Relaxed structures: P6/mmm SrPd5(10-10) on P4mm BaTiO3(110)

4 cells of SrPd5(10-10) on 4 of BaTiO3(110), with [1-213] along [1-11]; the film is strained by −0.1% and −4.0% in the plane and +2.4% along its normal. The learned potential PET-MAD placed the film on the substrate, for up to three pairs of terminations. DFT then relaxed up to 6 Å on each side of the interface, with the rest of the substrate held and the rest of the film rigid, and the same atoms of each slab alone.

The interface (28 Ba, 84 O, 60 Pd, 12 Sr and 28 Ti atoms), relaxed in r2SCAN+rVV10:
212
Lattice="4.0379 5.6231 0 -12.1137 5.6231 0 0 0 48" pbc="T T F"
O -2.065 1.396 7.248
O -10.14 7.019 7.248
O -6.102 7.019 7.248
O -2.065 7.019 7.248
Ba -8.078 5.618 8.27
Ba -4.04 5.618 8.27
Ba -0.002 5.618 8.27
Ba -8.078 11.241 8.27
O -4.111 2.929 8.431
O -0.073 2.929 8.431
O -8.149 8.552 8.431
O -4.111 8.552 8.431
Ti -1.979 2.592 8.512
Ti -10.055 8.215 8.512
Ti -6.017 8.215 8.512
Ti -1.979 8.215 8.512
O -6.12 4.353 9.755
O -2.082 4.353 9.755
O 1.956 4.353 9.755
O -6.12 9.976 9.755
O -2.053 1.456 9.919
O -10.129 7.079 9.919
O -6.091 7.079 9.919
O -2.053 7.079 9.919
Ti -10.01 5.542 11.225
Ti -5.972 5.542 11.225
Ti -1.935 5.542 11.225
Ti 2.103 5.542 11.225
O -8.167 5.612 11.223
O -4.129 5.612 11.223
O -0.091 5.612 11.223
O 3.947 5.612 11.223
Ba -4.022 2.79 11.268
Ba 0.016 2.79 11.268
Ba -8.06 8.413 11.268
Ba -4.022 8.413 11.268
O -2.063 1.406 12.651
O -6.101 4.217 12.651
O -2.063 4.217 12.651
O 1.974 4.217 12.651
O -10.139 7.029 12.651
O -6.101 7.029 12.651
O -2.063 7.029 12.651
O -6.101 9.841 12.651
Ti -5.989 2.812 14.057
O -4.123 2.812 14.057
Ti -1.951 2.812 14.057
O -0.085 2.812 14.057
Ba -12.101 5.623 14.057
Ba -8.063 5.623 14.057
Ba -4.025 5.623 14.057
Ba 0.013 5.623 14.057
Ti -10.026 8.435 14.057
O -8.161 8.435 14.057
Ti -5.989 8.435 14.057
O -4.123 8.435 14.057
O -2.063 1.406 15.462
O -6.101 4.217 15.462
O -2.063 4.217 15.462
O 1.974 4.217 15.462
O -10.139 7.029 15.462
O -6.101 7.029 15.462
O -2.063 7.029 15.462
O -6.101 9.841 15.462
Ba -4.025 2.812 16.868
Ba 0.013 2.812 16.868
Ti -10.026 5.623 16.868
O -8.161 5.623 16.868
Ti -5.989 5.623 16.868
O -4.123 5.623 16.868
Ti -1.951 5.623 16.868
O -0.085 5.623 16.868
Ti 2.087 5.623 16.868
O 3.953 5.623 16.868
Ba -8.063 8.435 16.868
Ba -4.025 8.435 16.868
O -2.063 1.406 18.274
O -6.101 4.217 18.274
O -2.063 4.217 18.274
O 1.974 4.217 18.274
O -10.139 7.029 18.274
O -6.101 7.029 18.274
O -2.063 7.029 18.274
O -6.101 9.841 18.274
Ti -5.989 2.812 19.68
O -4.123 2.812 19.68
Ti -1.951 2.812 19.68
O -0.085 2.812 19.68
Ba -12.101 5.623 19.68
Ba -8.063 5.623 19.68
Ba -4.025 5.623 19.68
Ba 0.013 5.623 19.68
Ti -10.026 8.435 19.68
O -8.161 8.435 19.68
Ti -5.989 8.435 19.68
O -4.123 8.435 19.68
O -2.069 1.423 21.111
O -6.098 4.226 21.146
O 1.991 4.235 21.145
O -6.108 7.041 21.11
O -2.068 7.034 21.111
O -10.144 7.052 21.098
O -6.092 9.851 21.128
O -2.053 4.229 21.155
Ba 0.028 2.834 22.437
O -0.072 0.044 22.523
Ba -4.042 2.848 22.46
Ti -10.046 5.591 22.478
Ti -6.022 5.627 22.476
Ti -1.948 5.626 22.471
Ti 2.096 5.607 22.472
O -8.155 5.654 22.523
O -4.141 5.653 22.541
O -0.089 5.65 22.539
Ba -8.048 8.454 22.494
Ba -4.062 8.46 22.508
O -2.081 1.463 23.882
O -10.112 7.104 23.891
O -6.108 7.127 23.916
O -2.061 7.14 23.868
O -6.175 4.342 24.03
O 1.996 4.404 24.03
O -6.126 9.971 23.977
O -2.098 4.403 24.069
Ti -1.92 2.747 25.127
O -0.076 2.961 25.137
Ti -10.057 8.407 25.184
Ti -1.925 8.361 25.214
O -4.127 2.979 25.288
Ba -8.124 5.609 25.289
Ba -4.103 5.712 25.29
Ba -12.006 5.7 25.386
Ba 0.016 5.707 25.409
Ti -6.085 8.325 25.383
O -8.168 8.566 25.386
O -4.177 8.586 25.506
O -6.205 7.026 26.641
O -2.139 7.137 26.586
O -10.291 7.358 26.638
O -2.064 1.86 26.714
Pd 0.809 3.082 28.04
Pd -6.531 9.958 28.106
Pd -5.769 5.551 28.155
Sr -8.437 7.451 28.234
Sr -3.768 8.304 28.161
Pd -0.843 6.975 28.294
Sr -2.679 3.807 28.362
Sr 2.396 5.826 28.536
Pd -11.052 6.469 29.72
Pd -5.252 3.528 29.819
Pd -0.195 4.877 29.769
Pd -6.105 7.825 29.989
Pd -4.365 5.96 30.533
Pd -3.408 1.752 30.582
Pd -0.812 2.453 30.58
Pd 1.702 3.275 30.61
Pd -9.386 4.679 30.558
Pd -6.89 5.342 30.638
Pd -7.88 9.66 30.575
Pd -1.871 6.685 30.706
Pd -2.612 4.217 31.416
Pd -8.635 7.134 31.394
Pd -3.656 8.471 31.396
Pd 2.417 5.684 31.545
Pd -2.124 2.171 32.998
Sr -5.163 3.567 32.984
Pd -8.188 4.979 32.982
Sr -0.114 4.952 32.994
Sr -11.173 6.391 32.958
Pd -3.172 6.355 32.992
Sr -6.152 7.787 33.027
Pd -9.162 9.181 32.997
Pd -2.628 4.268 34.564
Pd 2.419 5.673 34.564
Pd -8.685 7.079 34.564
Pd -3.638 8.485 34.564
Pd -3.381 1.807 35.37
Pd -0.858 2.512 35.364
Pd 1.666 3.213 35.37
Pd -9.438 4.619 35.37
Pd -6.915 5.323 35.364
Pd -4.39 6.024 35.37
Pd -1.868 6.729 35.364
Pd -7.925 9.54 35.364
Pd -5.152 3.564 36.149
Pd -0.105 4.97 36.149
Pd -11.209 6.376 36.149
Pd -6.162 7.782 36.149
Pd 0.402 2.862 37.725
Sr -2.628 4.271 37.744
Pd -5.655 5.674 37.725
Sr 2.419 5.677 37.744
Sr -8.685 7.083 37.744
Pd -0.607 7.079 37.725
Sr -3.638 8.489 37.744
Pd -6.664 9.891 37.725
Pd -5.149 3.565 39.407
Pd -0.102 4.971 39.407
Pd -11.206 6.377 39.407
Pd -6.159 7.782 39.407
Pd -3.371 1.809 40.085
Pd -0.872 2.507 40.085
Pd 1.676 3.215 40.085
Pd -9.428 4.621 40.085
Pd -6.928 5.319 40.085
Pd -4.38 6.027 40.085
Pd -1.881 6.725 40.085
Pd -7.938 9.536 40.085
Pd -2.627 4.266 40.767
Pd 2.42 5.672 40.767
Pd -8.684 7.077 40.767
Pd -3.637 8.483 40.767

The strained slab of P6/mmm SrPd5(10-10) alone (60 Pd and 12 Sr atoms), relaxed in r2SCAN+rVV10:
72
Lattice="4.0379 5.6231 0 -12.1137 5.6231 0 0 0 25.6" pbc="T T F"
Pd 0.399 2.861 6.512
Pd -5.657 5.671 6.512
Pd -0.611 7.083 6.513
Pd -6.667 9.895 6.511
Sr -2.63 4.271 6.642
Sr 2.42 5.677 6.64
Sr -8.686 7.082 6.643
Sr -3.636 8.49 6.641
Pd -5.153 3.566 8.107
Pd -0.105 4.972 8.098
Pd -11.211 6.378 8.106
Pd -6.16 7.784 8.097
Pd -3.386 1.806 8.895
Pd -0.861 2.516 8.897
Pd 1.661 3.214 8.894
Pd -9.443 4.619 8.894
Pd -6.918 5.328 8.896
Pd -4.396 6.026 8.895
Pd -1.87 6.73 8.897
Pd -7.927 9.541 8.896
Pd -2.633 4.268 9.736
Pd 2.421 5.675 9.734
Pd -8.688 7.081 9.736
Pd -3.637 8.487 9.735
Pd -2.124 2.16 11.287
Sr -5.153 3.563 11.293
Pd -8.182 4.972 11.287
Sr -0.107 4.973 11.29
Sr -11.21 6.379 11.293
Pd -3.135 6.378 11.287
Sr -6.163 7.784 11.29
Pd -9.191 9.19 11.287
Pd -2.631 4.269 12.86
Pd 2.416 5.675 12.86
Pd -8.688 7.081 12.86
Pd -3.641 8.486 12.86
Pd -3.384 1.809 13.667
Pd -0.861 2.513 13.66
Pd 1.664 3.214 13.667
Pd -9.441 4.62 13.667
Pd -6.918 5.325 13.66
Pd -4.393 6.026 13.667
Pd -1.871 6.73 13.66
Pd -7.927 9.542 13.66
Pd -5.155 3.566 14.446
Pd -0.108 4.971 14.446
Pd -11.212 6.377 14.446
Pd -6.164 7.783 14.446
Pd 0.4 2.864 16.022
Sr -2.631 4.273 16.041
Pd -5.657 5.675 16.022
Sr 2.417 5.679 16.041
Sr -8.688 7.085 16.041
Pd -0.61 7.081 16.022
Sr -3.64 8.49 16.041
Pd -6.667 9.893 16.022
Pd -5.152 3.567 17.703
Pd -0.105 4.972 17.703
Pd -11.209 6.378 17.703
Pd -6.162 7.784 17.703
Pd -3.374 1.811 18.382
Pd -0.874 2.509 18.382
Pd 1.674 3.217 18.382
Pd -9.431 4.622 18.382
Pd -6.931 5.321 18.382
Pd -4.383 6.028 18.382
Pd -1.884 6.726 18.382
Pd -7.941 9.538 18.382
Pd -2.63 4.268 19.064
Pd 2.417 5.673 19.064
Pd -8.687 7.079 19.064
Pd -3.64 8.485 19.064

The interface (28 Ba, 84 O, 60 Pd, 12 Sr and 28 Ti atoms), relaxed in r2SCAN+rVV10:
212
Lattice="4.0379 5.6231 0 -12.1137 5.6231 0 0 0 48" pbc="T T F"
O -2.065 1.396 7.41
O -10.14 7.019 7.41
O -6.102 7.019 7.41
O -2.065 7.019 7.41
Ba -8.078 5.618 8.432
Ba -4.04 5.618 8.432
Ba -0.002 5.618 8.432
Ba -8.078 11.241 8.432
O -4.111 2.929 8.593
O -0.073 2.929 8.593
O -8.149 8.552 8.593
O -4.111 8.552 8.593
Ti -1.979 2.592 8.674
Ti -10.055 8.215 8.674
Ti -6.017 8.215 8.674
Ti -1.979 8.215 8.674
O -6.12 4.353 9.917
O -2.082 4.353 9.917
O 1.956 4.353 9.917
O -6.12 9.976 9.917
O -2.053 1.456 10.081
O -10.129 7.079 10.081
O -6.091 7.079 10.081
O -2.053 7.079 10.081
Ba -4.022 2.79 11.43
Ba 0.016 2.79 11.43
Ti -10.01 5.542 11.387
Ti -5.972 5.542 11.387
Ti -1.935 5.542 11.387
Ti 2.103 5.542 11.387
O -8.167 5.612 11.385
O -4.129 5.612 11.385
O -0.091 5.612 11.385
O 3.947 5.612 11.385
Ba -8.06 8.413 11.43
Ba -4.022 8.413 11.43
O -2.063 1.406 12.813
O -6.101 4.217 12.813
O -2.063 4.217 12.813
O 1.974 4.217 12.813
O -10.139 7.029 12.813
O -6.101 7.029 12.813
O -2.063 7.029 12.813
O -6.101 9.841 12.813
Ti -5.989 2.812 14.218
O -4.123 2.812 14.218
Ti -1.951 2.812 14.218
O -0.085 2.812 14.218
Ba -12.101 5.623 14.218
Ba -8.063 5.623 14.218
Ba -4.025 5.623 14.218
Ba 0.013 5.623 14.218
Ti -10.026 8.435 14.218
O -8.161 8.435 14.218
Ti -5.989 8.435 14.218
O -4.123 8.435 14.218
O -2.063 1.406 15.624
O -6.101 4.217 15.624
O -2.063 4.217 15.624
O 1.974 4.217 15.624
O -10.139 7.029 15.624
O -6.101 7.029 15.624
O -2.063 7.029 15.624
O -6.101 9.841 15.624
Ba -4.025 2.812 17.03
Ba 0.013 2.812 17.03
Ti -10.026 5.623 17.03
O -8.161 5.623 17.03
Ti -5.989 5.623 17.03
O -4.123 5.623 17.03
Ti -1.951 5.623 17.03
O -0.085 5.623 17.03
Ti 2.087 5.623 17.03
O 3.953 5.623 17.03
Ba -8.063 8.435 17.03
Ba -4.025 8.435 17.03
O -2.063 1.406 18.436
O -6.101 4.217 18.436
O -2.063 4.217 18.436
O 1.974 4.217 18.436
O -10.139 7.029 18.436
O -6.101 7.029 18.436
O -2.063 7.029 18.436
O -6.101 9.841 18.436
Ti -5.989 2.812 19.842
O -4.123 2.812 19.842
Ti -1.951 2.812 19.842
O -0.085 2.812 19.842
Ba -12.101 5.623 19.842
Ba -8.063 5.623 19.842
Ba -4.025 5.623 19.842
Ba 0.013 5.623 19.842
Ti -10.026 8.435 19.842
O -8.161 8.435 19.842
Ti -5.989 8.435 19.842
O -4.123 8.435 19.842
O -2.074 1.459 21.225
O -10.141 7.054 21.215
O -6.104 7.059 21.232
O -2.071 7.074 21.239
O -6.097 4.238 21.279
O 1.971 4.245 21.265
O -2.056 4.253 21.293
O -6.105 9.856 21.27
Ba -4.019 2.834 22.646
Ba 0.015 2.838 22.613
Ti -10.018 5.593 22.642
O 3.945 5.657 22.642
Ba -8.078 8.44 22.627
Ba -4.021 8.44 22.64
O -8.18 5.642 22.659
Ti -5.967 5.576 22.666
Ti -1.928 5.608 22.688
Ti 2.093 5.587 22.657
O -4.135 5.65 22.682
O -0.088 5.68 22.675
O -10.162 7.109 23.938
O -2.026 1.528 24.022
O -6.114 7.092 23.989
O -2.068 7.123 24.021
O 1.958 4.404 24.099
O -6.123 9.968 24.14
O -6.128 4.352 24.15
O -2.07 4.405 24.174
Ti -6.023 8.307 25.331
Ti -1.904 2.775 25.358
O -4.125 2.94 25.407
O -0.023 2.974 25.389
Ti -10.094 8.258 25.379
Ti -1.938 8.329 25.398
O -4.164 8.499 25.443
O -8.192 8.552 25.364
Ba -8.078 11.227 25.497
Ba -8.111 5.605 25.585
Ba -4.085 5.652 25.717
Ba 0.117 5.709 25.679
O -10.151 7.012 26.591
O -2.03 1.623 26.739
O -6.26 7.134 26.694
O -2.003 7.082 26.739
Pd -7.871 8.181 27.891
Pd -1.886 5.216 28.007
Pd -6.713 3.965 28.055
Pd -0.618 1.111 28.25
Pd -2.523 2.823 28.739
Pd 0.007 3.637 28.72
Pd 2.557 4.284 28.721
Pd -0.969 7.726 28.705
Pd -5.991 6.48 28.761
Pd -7.003 10.517 28.798
Pd -8.478 5.672 28.879
Pd -3.471 7.133 28.856
Pd -10.331 7.435 29.263
Pd -4.289 4.612 29.43
Pd 0.787 6 29.606
Pd -5.208 8.875 29.637
Pd -3.804 2.543 31.101
Pd 1.29 3.836 31.109
Sr -1.778 5.298 31.106
Pd -4.805 6.67 31.136
Sr -7.839 8.129 31.067
Sr -0.722 1.153 31.179
Sr -6.755 3.935 31.154
Pd -9.86 5.399 31.153
Pd 0.755 6.014 32.65
Pd -5.297 8.835 32.658
Pd -4.273 4.614 32.754
Pd -10.325 7.439 32.775
Pd -2.518 2.859 33.496
Pd 0.007 3.561 33.502
Pd 2.529 4.265 33.496
Pd -8.575 5.671 33.496
Pd -6.05 6.372 33.502
Pd -3.527 7.077 33.496
Pd -1.003 7.778 33.502
Pd -7.06 10.589 33.502
Pd -0.755 1.101 34.3
Pd -6.812 3.913 34.3
Pd -1.765 5.319 34.3
Pd -7.822 8.13 34.3
Pd -1.258 3.211 35.868
Sr -4.289 4.623 35.858
Pd -7.315 6.022 35.868
Sr 0.759 6.029 35.858
Sr -10.346 7.434 35.858
Pd -2.267 7.428 35.868
Sr -5.298 8.84 35.858
Pd -8.324 10.24 35.868
Pd -0.754 1.101 37.42
Pd -6.811 3.913 37.42
Pd -1.764 5.318 37.42
Pd -7.821 8.13 37.42
Pd -2.521 2.859 38.241
Pd 0.002 3.561 38.247
Pd 2.526 4.264 38.241
Pd -8.578 5.67 38.241
Pd -6.055 6.373 38.247
Pd -3.531 7.076 38.241
Pd -1.007 7.778 38.247
Pd -7.064 10.59 38.247
Pd -4.288 4.616 39.045
Pd 0.76 6.022 39.045
Pd -10.345 7.428 39.045
Pd -5.297 8.834 39.045
Sr -0.752 1.106 40.51
Sr -6.809 3.918 40.51
Sr -1.761 5.323 40.51
Sr -7.818 8.135 40.51
Pd -3.781 2.51 40.618
Pd 1.266 3.915 40.618
Pd -9.838 5.321 40.618
Pd -4.791 6.727 40.618

The strained slab of P6/mmm SrPd5(10-10) alone (60 Pd and 12 Sr atoms), relaxed in r2SCAN+rVV10:
72
Lattice="4.0379 5.6231 0 -12.1137 5.6231 0 0 0 25.6" pbc="T T F"
Pd -0.739 1.106 6.584
Pd -6.796 3.917 6.584
Pd -1.748 5.323 6.584
Pd -7.805 8.135 6.584
Pd -2.494 2.867 7.238
Pd 0.007 3.562 7.238
Pd 2.553 4.273 7.238
Pd -8.551 5.679 7.238
Pd -6.05 6.373 7.238
Pd -3.503 7.085 7.238
Pd -1.003 7.779 7.238
Pd -7.059 10.591 7.238
Pd -4.272 4.62 7.904
Pd 0.776 6.026 7.904
Pd -10.329 7.432 7.904
Pd -5.281 8.838 7.904
Sr -0.739 1.108 9.575
Pd -3.767 2.512 9.573
Sr -6.796 3.92 9.575
Pd 1.28 3.918 9.573
Pd -9.824 5.324 9.573
Sr -1.748 5.325 9.575
Pd -4.777 6.729 9.573
Sr -7.805 8.137 9.575
Pd -4.271 4.621 11.162
Pd 0.776 6.026 11.162
Pd -10.328 7.432 11.162
Pd -5.281 8.838 11.162
Pd -2.503 2.865 11.94
Pd 0.022 3.566 11.946
Pd 2.544 4.271 11.94
Pd -8.56 5.677 11.94
Pd -6.035 6.378 11.946
Pd -3.512 7.082 11.94
Pd -0.988 7.784 11.946
Pd -7.045 10.595 11.946
Pd -0.74 1.107 12.745
Pd -6.797 3.918 12.745
Pd -1.75 5.324 12.745
Pd -7.807 8.136 12.745
Pd -1.243 3.216 14.313
Sr -4.274 4.629 14.303
Pd -7.3 6.028 14.313
Sr 0.774 6.034 14.303
Sr -10.331 7.44 14.303
Pd -2.252 7.434 14.313
Sr -5.283 8.846 14.303
Pd -8.309 10.245 14.313
Pd -0.74 1.107 15.864
Pd -6.796 3.918 15.864
Pd -1.749 5.324 15.864
Pd -7.806 8.136 15.864
Pd -2.506 2.864 16.686
Pd 0.017 3.567 16.692
Pd 2.541 4.27 16.686
Pd -8.563 5.676 16.686
Pd -6.04 6.378 16.692
Pd -3.516 7.082 16.686
Pd -0.992 7.784 16.692
Pd -7.049 10.596 16.692
Pd -4.273 4.622 17.489
Pd 0.775 6.028 17.489
Pd -10.329 7.434 17.489
Pd -5.282 8.839 17.489
Sr -0.737 1.112 18.954
Sr -6.794 3.923 18.954
Sr -1.746 5.329 18.954
Sr -7.803 8.141 18.954
Pd -3.766 2.515 19.062
Pd 1.281 3.921 19.062
Pd -9.823 5.327 19.062
Pd -4.776 6.733 19.062
